Relaxed surfaces of NbHf2B4Hg (P-6m2)

Miller indices refer to the conventional cell with roughly a = 3.2 Å, c = 11.5 Å. A slab's termination, or an adsorbate's site, needn't be the most stable one. Unless it was free, the lattice is the bulk crystal's, which may come from another functional.

A (0001) slab (4 B, 2 Hf, 1 Hg and 1 Nb atoms), relaxed in r2SCAN with the first 3 atoms held:
8
Lattice="3.1703 0 0 -1.5851 2.7455 0 0 0 23.9972" pbc="T T F"
B 1.585 0.915 11.561
B 0 1.83 11.578
Nb 0 0 13.22
Hg 0 1.83 7.493
Hf 0 0 9.938
B 1.585 0.915 14.874
B 0 1.83 14.871
Hf 0 0 16.504
